Relaxed surfaces of As3Se2 (R-3m)

Miller indices refer to the conventional cell with roughly a = 3.7 Å, c = 26.4 Å. A slab's termination, or an adsorbate's site, needn't be the most stable one. Unless it was free, the lattice is the bulk crystal's, which may come from another functional.

A (0001) slab (6 As and 4 Se atoms), relaxed in r2SCAN+rVV10 with the first 4 atoms held:
10
Lattice="3.6919 0 0 -1.8459 3.1973 0 0 0 29.4359" pbc="T T F"
As 0 0 11.759
Se 1.846 1.066 13.317
Se 0 2.132 16.119
As 0 0 17.677
Se 0 0 6.956
As 1.846 1.066 8.504
As 0 2.132 10.133
As 1.846 1.066 19.303
As 0 2.132 20.932
Se 0 0 22.48

A (1 0 -1 10) slab (36 As and 24 Se atoms), relaxed in r2SCAN+rVV10 with the first 22 atoms held:
60
Lattice="7.3838 0 0 0 14.0588 0 0 0 26.411" pbc="T T F"
As 0 4.848 11.12
As 3.692 4.848 11.12
As 0 7.523 11.278
As 3.692 7.523 11.278
Se 0 10.155 11.487
Se 3.692 10.155 11.487
Se 1.846 1.963 12.839
Se 5.538 1.963 12.839
As 1.846 4.595 13.047
As 5.538 4.595 13.047
As 1.846 7.271 13.206
As 5.538 7.271 13.206
As 1.846 9.947 13.364
As 5.538 9.947 13.364
Se 1.846 12.579 13.572
Se 5.538 12.579 13.572
Se 0 4.387 14.924
Se 3.692 4.387 14.924
As 0 7.019 15.133
As 3.692 7.019 15.133
As 0 9.695 15.291
As 3.692 9.695 15.291
As 0 13.963 6.653
As 0 2.337 7.139
As 3.692 2.85 7.156
Se 3.692 5.256 7.259
Se 0 5.637 7.557
Se 1.192 10.886 7.805
Se 6.192 10.886 7.805
As 1.654 13.193 8.341
As 5.73 13.193 8.341
As 1.85 2.464 8.794
As 5.534 2.464 8.794
As 1.791 5.052 9.192
As 5.592 5.052 9.192
Se 1.936 7.798 9.491
Se 5.448 7.798 9.491
Se 0 13.402 10.112
Se 3.692 13.432 10.927
As 3.692 1.681 11.096
As 0 2.301 11.14
As 0 12.241 15.271
As 3.692 12.862 15.315
Se 3.692 1.111 15.484
Se 0 1.14 16.299
Se 1.936 6.744 16.92
Se 5.448 6.744 16.92
As 1.791 9.49 17.219
As 5.592 9.49 17.219
As 1.85 12.078 17.617
As 5.534 12.078 17.617
As 1.654 1.35 18.07
As 5.73 1.35 18.07
Se 1.192 3.657 18.606
Se 6.192 3.657 18.606
Se 0 8.906 18.854
Se 3.692 9.286 19.152
As 3.692 11.693 19.255
As 0 12.206 19.272
As 0 0.579 19.758

A (01-15) slab (36 As and 24 Se atoms), relaxed in r2SCAN+rVV10 with the first 30 atoms held:
60
Lattice="3.6919 0 0 0 21.2096 0 0 0 30.4859" pbc="T T F"
Se 1.846 4.789 12.479
Se 0 15.394 12.479
As 0 2.906 12.617
As 1.846 13.511 12.617
As 1.846 0.965 12.722
As 0 11.57 12.722
As 1.846 9.629 12.827
As 0 20.234 12.827
Se 0 7.747 12.965
Se 1.846 18.351 12.965
Se 0 3.182 15.243
Se 1.846 13.787 15.243
As 1.846 1.299 15.381
As 0 11.904 15.381
As 1.846 9.963 15.486
As 0 20.568 15.486
As 0 8.023 15.591
As 1.846 18.628 15.591
Se 1.846 6.14 15.729
Se 0 16.745 15.729
Se 1.846 1.576 18.007
Se 0 12.18 18.007
As 1.846 10.298 18.146
As 0 20.902 18.146
As 0 8.357 18.25
As 1.846 18.962 18.25
As 1.846 6.416 18.355
As 0 17.021 18.355
Se 0 4.533 18.494
Se 1.846 15.138 18.494
Se 0 18.998 6.839
As 0 14.861 7.021
As 1.846 4.768 7.063
Se 1.846 0.56 7.215
As 0 2.231 7.341
As 1.846 13.186 7.344
As 1.846 17.394 7.253
As 0 6.403 7.36
Se 0 10.94 7.362
As 0 15.05 9.594
Se 1.846 17.169 9.633
As 1.846 4.521 9.712
As 0 10.961 9.734
As 0 2.655 9.774
Se 0 6.477 9.78
As 1.846 13.256 9.835
Se 1.846 9.226 10.051
As 1.846 0.628 10.224
Se 0 19.986 10.258
As 0 8.375 20.732
Se 1.846 10.522 20.661
As 1.846 19.302 20.76
As 0 4.353 20.938
As 1.846 14.974 20.948
Se 0 21.015 20.892
As 1.846 6.716 21.088
Se 0 13.36 21.203
Se 1.846 2.725 21.284
As 0 17.264 22.147
Se 1.846 17.319 23.723

A (11-26) slab (21 As and 14 Se atoms), relaxed in r2SCAN+rVV10 with the first 12 atoms held:
35
Lattice="6.3945 0 0 2.1315 9.8841 0 0 0 25.3632" pbc="T T F"
Se 3.197 4.862 10.898
As 4.263 0.129 10.982
As 7.46 6.308 11.48
Se 2.132 1.574 11.564
As 5.329 7.816 12.087
Se 6.395 4.173 12.61
As 3.197 9.323 12.694
As 4.263 5.619 13.192
Se 5.329 0.885 13.276
As 2.132 7.126 13.799
Se 3.197 3.483 14.323
As 6.395 8.634 14.406
As 3.149 9.755 6.812
Se 3.376 6.129 7.514
As 3.982 1.927 7.661
As 1.794 7.946 7.783
Se 1.914 3.022 8.188
As 5.236 9.522 8.174
As 1.067 0.867 9.093
Se 6.438 5.472 9.207
As 4.42 6.615 9.627
Se 5.121 2.28 9.776
As 2.097 8.509 10.237
Se 1.96 0.243 14.988
As 7.461 5.143 15.119
As 5.416 6.519 15.698
Se 6.511 2.753 16.049
As 3.133 8.274 16.311
As 4.123 4.175 16.469
Se 7.43 9.427 16.988
As 2.166 5.5 17.383
Se 3.398 2.282 17.837
As 6.212 7.49 17.893
As 1.236 3.32 18.14
Se 4.229 8.755 18.44

A (10-17) slab (18 As and 12 Se atoms), relaxed in r2SCAN+rVV10 with the first 10 atoms held:
30
Lattice="3.6919 0 0 -1.8459 11.8204 0 0 0 28.1526" pbc="T T F"
As 0 4.036 11.91
As 0 6.642 12.538
Se 1.846 0.894 13.093
Se 0 9.196 13.207
As 1.846 3.448 13.763
As 1.846 6.054 14.39
As 1.846 8.66 15.018
Se 0 2.912 15.573
Se 1.846 11.214 15.688
As 0 5.466 16.243
As 1.846 10.605 7.192
As 0 1.231 7.491
Se 0 4.599 8.105
Se 0 7.817 8.772
As 0 10.216 8.882
As 1.846 1.421 9.164
As 1.846 3.937 9.632
Se 1.846 7.176 10.73
Se 1.846 10.341 11.083
As 0 0.88 11.362
As 0 8.231 17.204
As 0 10.683 17.346
Se 1.846 5.12 18.079
Se 1.846 1.847 18.191
As 1.846 8.079 19.019
As 1.846 10.538 19.616
As 0 2.1 19.792
Se 0 4.541 19.962
Se 0 7.735 21.108
As 0 10.073 21.262
